Relaxed structures from a DFT study of CH3CH(CH2)CH3 adsorbed on Al-terminated Al3Ti(110)

They can include metastable forms and reference structures, such as a clean host or a free molecule. Learned potentials proposed many of the starting structures, and made any amorphous part.

A slab (Al66C4H9Ti18), relaxed in rev-vdW-DF2 with the first 48 atoms held:
97
Lattice="10.842 0 0 -2.7105 12.9145 0 0 0 27.5" pbc="T T F"
Al 1.355 2.152 6
Al 4.066 2.152 6
Al 6.776 2.152 6
Al 9.487 2.152 6
Al -1.355 6.457 6
Al 1.355 6.457 6
Al 4.066 6.457 6
Al 6.776 6.457 6
Al -1.355 10.762 6
Al 1.355 10.762 6
Al 4.066 10.762 6
Al 6.776 10.762 6
Al 0 0 7.355
Ti 2.711 0 7.355
Al 5.421 0 7.355
Ti 8.132 0 7.355
Ti 0 4.305 7.355
Al 2.71 4.305 7.355
Ti 5.421 4.305 7.355
Al 8.132 4.305 7.355
Al 0 8.61 7.355
Ti 2.711 8.61 7.355
Al 5.421 8.61 7.355
Ti 8.131 8.61 7.355
Al 1.355 2.152 8.71
Al 4.066 2.152 8.71
Al 6.776 2.152 8.71
Al 9.487 2.152 8.71
Al -1.355 6.457 8.71
Al 1.355 6.457 8.71
Al 4.066 6.457 8.71
Al 6.776 6.457 8.71
Al -1.355 10.762 8.71
Al 1.355 10.762 8.71
Al 4.066 10.762 8.71
Al 6.776 10.762 8.71
Ti 0 0 10.066
Al 2.711 0 10.066
Ti 5.421 0 10.066
Al 8.132 0 10.066
Al 0 4.305 10.066
Ti 2.71 4.305 10.066
Al 5.421 4.305 10.066
Ti 8.132 4.305 10.066
Ti 0 8.61 10.066
Al 2.711 8.61 10.066
Ti 5.421 8.61 10.066
Al 8.131 8.61 10.066
Al 9.491 2.148 11.406
Al 1.36 2.151 11.407
Al 4.07 2.153 11.409
Al 6.784 2.155 11.41
Al 1.351 6.458 11.408
Al 4.058 6.453 11.41
Al 6.773 6.457 11.408
Al 9.483 6.459 11.407
Al 1.361 10.762 11.367
Al 4.067 10.76 11.407
Al 6.774 10.763 11.364
Al -1.353 10.768 11.491
Ti 2.735 0.008 12.756
Ti 0.001 4.299 12.786
Ti 5.421 4.303 12.785
Ti 2.706 8.607 12.771
Ti 8.113 8.609 12.771
Ti 5.427 12.911 12.772
Al 5.435 0.016 12.955
Al 2.711 4.3 12.968
Al 8.133 4.303 12.965
Al 5.41 8.586 12.956
Al -0.022 8.655 12.998
Al -2.689 12.871 12.959
Al 6.748 10.739 13.99
Al 1.382 10.774 13.992
Al 1.365 2.127 14.062
Al 4.068 2.146 14.063
Al 6.783 2.15 14.067
Al 9.493 2.147 14.057
Al 1.349 6.458 14.058
Al 4.059 6.455 14.068
Al 6.775 6.453 14.06
Al 9.481 6.464 14.057
Al 4.064 10.758 14.054
Al -1.358 10.78 14.37
H -0.215 8.624 16.301
H 8.033 8.717 16.314
C -1.403 11.189 16.37
H -2.276 11.858 16.502
H -0.513 11.817 16.556
C -0.233 9.133 17.282
C 8.092 9.235 17.286
H 0.705 9.704 17.377
H 7.204 9.882 17.375
C -1.457 10.045 17.392
H -0.237 8.355 18.061
H 8.033 8.47 18.077
H -1.436 10.501 18.402

A slab (Al66C4H9Ti18), relaxed in rev-vdW-DF2 with the first 48 atoms held:
97
Lattice="10.842 0 0 -2.7105 12.9145 0 0 0 27.5" pbc="T T F"
Al 1.355 2.152 6
Al 4.066 2.152 6
Al 6.776 2.152 6
Al 9.487 2.152 6
Al -1.355 6.457 6
Al 1.355 6.457 6
Al 4.066 6.457 6
Al 6.776 6.457 6
Al -1.355 10.762 6
Al 1.355 10.762 6
Al 4.066 10.762 6
Al 6.776 10.762 6
Al 0 0 7.355
Ti 2.711 0 7.355
Al 5.421 0 7.355
Ti 8.132 0 7.355
Ti 0 4.305 7.355
Al 2.71 4.305 7.355
Ti 5.421 4.305 7.355
Al 8.132 4.305 7.355
Al 0 8.61 7.355
Ti 2.711 8.61 7.355
Al 5.421 8.61 7.355
Ti 8.131 8.61 7.355
Al 1.355 2.152 8.71
Al 4.066 2.152 8.71
Al 6.776 2.152 8.71
Al 9.487 2.152 8.71
Al -1.355 6.457 8.71
Al 1.355 6.457 8.71
Al 4.066 6.457 8.71
Al 6.776 6.457 8.71
Al -1.355 10.762 8.71
Al 1.355 10.762 8.71
Al 4.066 10.762 8.71
Al 6.776 10.762 8.71
Ti 0 0 10.066
Al 2.711 0 10.066
Ti 5.421 0 10.066
Al 8.132 0 10.066
Al 0 4.305 10.066
Ti 2.71 4.305 10.066
Al 5.421 4.305 10.066
Ti 8.132 4.305 10.066
Ti 0 8.61 10.066
Al 2.711 8.61 10.066
Ti 5.421 8.61 10.066
Al 8.131 8.61 10.066
Al 1.351 2.15 11.405
Al 4.059 2.156 11.41
Al 6.773 2.155 11.408
Al 9.483 2.151 11.41
Al -1.351 6.456 11.409
Al 1.363 6.454 11.409
Al 4.071 6.463 11.406
Al 6.782 6.458 11.408
Al -1.351 10.762 11.368
Al 1.356 10.763 11.404
Al 4.062 10.763 11.371
Al 6.776 10.759 11.489
Ti 2.706 0 12.771
Ti 8.111 0.004 12.763
Ti 0.001 4.3 12.786
Ti 5.421 4.313 12.787
Ti 2.716 8.612 12.773
Ti 8.155 8.604 12.756
Al 5.408 0.02 12.953
Al 2.711 4.305 12.965
Al 8.132 4.308 12.969
Al 0.014 8.593 12.956
Al 5.442 8.656 12.971
Al 8.113 12.87 12.985
Al -1.328 10.74 13.999
Al 4.039 10.786 14.001
Al 1.351 2.148 14.053
Al 9.477 2.135 14.062
Al 4.06 2.154 14.068
Al 6.775 2.151 14.063
Al -1.353 6.462 14.063
Al 1.361 6.456 14.068
Al 4.071 6.463 14.056
Al 6.787 6.484 14.061
Al 1.355 10.766 14.051
Al 6.767 10.779 14.354
H -2.598 12.898 16.201
C 6.808 10.533 16.365
H 6.594 9.454 16.497
H -1.873 10.511 16.495
H 5.964 11.081 16.823
C 8.107 10.904 17.091
C -2.569 12.421 17.194
H -1.615 12.694 17.672
H 7.455 12.852 17.794
H 8.137 9.153 18.395
C 8.2 10.249 18.472
H -1.696 10.505 18.977
H 7.37 10.589 19.113

A slab (Al66C4H9Ti18), relaxed in rev-vdW-DF2 with the first 48 atoms held:
97
Lattice="10.842 0 0 -2.7105 12.9145 0 0 0 27.5" pbc="T T F"
Al 1.355 2.152 6
Al 4.066 2.152 6
Al 6.776 2.152 6
Al 9.487 2.152 6
Al -1.355 6.457 6
Al 1.355 6.457 6
Al 4.066 6.457 6
Al 6.776 6.457 6
Al -1.355 10.762 6
Al 1.355 10.762 6
Al 4.066 10.762 6
Al 6.776 10.762 6
Al 0 0 7.355
Ti 2.711 0 7.355
Al 5.421 0 7.355
Ti 8.132 0 7.355
Ti 0 4.305 7.355
Al 2.71 4.305 7.355
Ti 5.421 4.305 7.355
Al 8.132 4.305 7.355
Al 0 8.61 7.355
Ti 2.711 8.61 7.355
Al 5.421 8.61 7.355
Ti 8.131 8.61 7.355
Al 1.355 2.152 8.71
Al 4.066 2.152 8.71
Al 6.776 2.152 8.71
Al 9.487 2.152 8.71
Al -1.355 6.457 8.71
Al 1.355 6.457 8.71
Al 4.066 6.457 8.71
Al 6.776 6.457 8.71
Al -1.355 10.762 8.71
Al 1.355 10.762 8.71
Al 4.066 10.762 8.71
Al 6.776 10.762 8.71
Ti 0 0 10.066
Al 2.711 0 10.066
Ti 5.421 0 10.066
Al 8.132 0 10.066
Al 0 4.305 10.066
Ti 2.71 4.305 10.066
Al 5.421 4.305 10.066
Ti 8.132 4.305 10.066
Ti 0 8.61 10.066
Al 2.711 8.61 10.066
Ti 5.421 8.61 10.066
Al 8.131 8.61 10.066
Al 6.768 2.15 11.409
Al 1.35 2.153 11.407
Al 4.061 2.157 11.406
Al 9.483 2.152 11.409
Al 4.068 6.457 11.363
Al 6.775 6.459 11.407
Al 9.481 6.458 11.367
Al -1.351 10.761 11.408
Al 1.359 10.76 11.407
Al 4.069 10.763 11.408
Al 6.784 10.766 11.41
Al 1.354 6.452 11.49
Ti 2.709 0.006 12.786
Ti 8.131 0.002 12.785
Ti -0.024 4.297 12.756
Ti 5.415 4.308 12.772
Ti 2.729 8.611 12.771
Ti 8.136 8.613 12.771
Al 0 0.005 12.968
Al 5.42 0.002 12.965
Al 2.689 4.348 12.959
Al 8.117 4.289 12.955
Al 0.022 8.565 12.998
Al 5.432 8.633 12.956
Al 9.46 6.445 13.993
Al 4.094 6.479 13.989
Al 1.345 2.177 14.062
Al 4.06 2.158 14.057
Al 6.769 2.155 14.067
Al 9.484 2.159 14.063
Al 6.777 6.461 14.054
Al -1.35 10.761 14.058
Al 1.361 10.755 14.057
Al 4.067 10.767 14.06
Al 6.782 10.764 14.068
Al 1.358 6.44 14.369
H 2.899 8.459 16.301
H 0.31 8.645 16.303
C 1.399 6.038 16.371
H 2.246 5.336 16.498
H 0.487 5.445 16.567
C 2.828 7.941 17.273
C 0.317 8.141 17.286
C 1.506 7.182 17.389
H 3.691 7.259 17.352
H -0.641 7.607 17.393
H 2.925 8.701 18.064
H 0.359 8.922 18.062
H 1.475 6.729 18.401

A slab (Al66C4H9Ti18), relaxed in rev-vdW-DF2 with the first 48 atoms held:
97
Lattice="10.842 0 0 -2.7105 12.9145 0 0 0 27.5" pbc="T T F"
Al 1.355 2.152 6
Al 4.066 2.152 6
Al 6.776 2.152 6
Al 9.487 2.152 6
Al -1.355 6.457 6
Al 1.355 6.457 6
Al 4.066 6.457 6
Al 6.776 6.457 6
Al -1.355 10.762 6
Al 1.355 10.762 6
Al 4.066 10.762 6
Al 6.776 10.762 6
Al 0 0 7.355
Ti 2.711 0 7.355
Al 5.421 0 7.355
Ti 8.132 0 7.355
Ti 0 4.305 7.355
Al 2.71 4.305 7.355
Ti 5.421 4.305 7.355
Al 8.132 4.305 7.355
Al 0 8.61 7.355
Ti 2.711 8.61 7.355
Al 5.421 8.61 7.355
Ti 8.131 8.61 7.355
Al 1.355 2.152 8.71
Al 4.066 2.152 8.71
Al 6.776 2.152 8.71
Al 9.487 2.152 8.71
Al -1.355 6.457 8.71
Al 1.355 6.457 8.71
Al 4.066 6.457 8.71
Al 6.776 6.457 8.71
Al -1.355 10.762 8.71
Al 1.355 10.762 8.71
Al 4.066 10.762 8.71
Al 6.776 10.762 8.71
Ti 0 0 10.066
Al 2.711 0 10.066
Ti 5.421 0 10.066
Al 8.132 0 10.066
Al 0 4.305 10.066
Ti 2.71 4.305 10.066
Al 5.421 4.305 10.066
Ti 8.132 4.305 10.066
Ti 0 8.61 10.066
Al 2.711 8.61 10.066
Ti 5.421 8.61 10.066
Al 8.131 8.61 10.066
Al 1.35 2.148 11.406
Al 4.058 2.155 11.409
Al 6.772 2.154 11.408
Al 9.482 2.151 11.409
Al -1.352 6.455 11.41
Al 1.362 6.453 11.41
Al 4.07 6.46 11.405
Al 6.78 6.458 11.408
Al -1.353 10.763 11.366
Al 1.353 10.761 11.406
Al 4.061 10.763 11.372
Al 6.777 10.765 11.49
Ti 8.108 0.006 12.759
Ti 0 4.295 12.787
Ti 5.419 4.31 12.785
Ti 2.716 8.609 12.772
Ti 8.151 8.607 12.764
Ti -0.007 12.912 12.773
Al 5.406 0.016 12.955
Al 2.71 4.305 12.965
Al 8.131 4.303 12.97
Al 0.013 8.586 12.953
Al 5.442 8.655 12.987
Al 8.111 12.871 12.963
Al -1.328 10.735 13.992
Al 4.038 10.78 14.003
Al 1.35 2.146 14.056
Al 6.772 2.149 14.062
Al 9.475 2.127 14.064
Al 4.059 2.153 14.067
Al -1.355 6.459 14.065
Al 1.36 6.455 14.069
Al 4.07 6.462 14.052
Al 6.786 6.476 14.059
Al 1.356 10.76 14.054
Al 6.765 10.784 14.353
H 5.498 8.571 16.192
C 6.964 10.914 16.367
H 7.949 8.997 16.539
H 7.816 11.605 16.526
H 6.079 11.429 16.787
C 7.205 9.592 17.109
C 5.918 8.769 17.193
H 6.089 7.799 17.686
H 5.151 9.312 17.771
C 7.782 9.829 18.509
H -2.107 10.378 18.457
H 7.964 8.878 19.035
H 7.084 10.426 19.119

A slab (Al66C4H9Ti18), relaxed in rev-vdW-DF2 with the first 48 atoms held:
97
Lattice="10.842 0 0 -2.7105 12.9145 0 0 0 27.5" pbc="T T F"
Al 1.355 2.152 6
Al 4.066 2.152 6
Al 6.776 2.152 6
Al 9.487 2.152 6
Al -1.355 6.457 6
Al 1.355 6.457 6
Al 4.066 6.457 6
Al 6.776 6.457 6
Al -1.355 10.762 6
Al 1.355 10.762 6
Al 4.066 10.762 6
Al 6.776 10.762 6
Al 0 0 7.355
Ti 2.711 0 7.355
Al 5.421 0 7.355
Ti 8.132 0 7.355
Ti 0 4.305 7.355
Al 2.71 4.305 7.355
Ti 5.421 4.305 7.355
Al 8.132 4.305 7.355
Al 0 8.61 7.355
Ti 2.711 8.61 7.355
Al 5.421 8.61 7.355
Ti 8.131 8.61 7.355
Al 1.355 2.152 8.71
Al 4.066 2.152 8.71
Al 6.776 2.152 8.71
Al 9.487 2.152 8.71
Al -1.355 6.457 8.71
Al 1.355 6.457 8.71
Al 4.066 6.457 8.71
Al 6.776 6.457 8.71
Al -1.355 10.762 8.71
Al 1.355 10.762 8.71
Al 4.066 10.762 8.71
Al 6.776 10.762 8.71
Ti 0 0 10.066
Al 2.711 0 10.066
Ti 5.421 0 10.066
Al 8.132 0 10.066
Al 0 4.305 10.066
Ti 2.71 4.305 10.066
Al 5.421 4.305 10.066
Ti 8.132 4.305 10.066
Ti 0 8.61 10.066
Al 2.711 8.61 10.066
Ti 5.421 8.61 10.066
Al 8.131 8.61 10.066
Al 1.359 2.151 11.408
Al 4.074 2.15 11.409
Al 6.781 2.157 11.405
Al 9.492 2.153 11.408
Al 1.36 6.457 11.368
Al 4.067 6.459 11.407
Al 6.774 6.457 11.363
Al -1.359 10.761 11.407
Al 1.351 10.76 11.407
Al 4.059 10.766 11.41
Al 6.773 10.764 11.407
Al -1.354 6.452 11.492
Ti 8.131 0.011 12.786
Ti 0.024 4.298 12.755
Ti 5.427 4.308 12.773
Ti 2.705 8.612 12.772
Ti 8.113 8.611 12.769
Ti 0.002 12.912 12.784
Al 0.001 0.007 12.967
Al 5.421 0 12.965
Al 2.724 4.289 12.955
Al 8.153 4.348 12.959
Al -0.022 8.565 12.998
Al 5.41 8.633 12.956
Al 1.381 6.446 13.993
Al 6.747 6.479 13.989
Al 1.359 2.158 14.062
Al 4.072 2.153 14.066
Al 6.781 2.159 14.055
Al 9.497 2.18 14.063
Al 4.064 6.461 14.055
Al -1.363 10.754 14.056
Al 1.35 10.758 14.056
Al 4.061 10.766 14.07
Al 6.774 10.77 14.059
Al 9.483 6.442 14.368
H 7.877 8.428 16.293
H -0.383 8.677 16.306
C 9.442 6.044 16.371
H 8.615 5.317 16.493
H -0.473 5.478 16.574
H 7.11 7.2 17.333
C 7.954 7.907 17.263
C -0.384 8.177 17.292
C 9.296 7.185 17.387
H 0.588 7.671 17.408
H 7.829 8.66 18.057
H -0.456 8.959 18.063
H 9.333 6.733 18.4
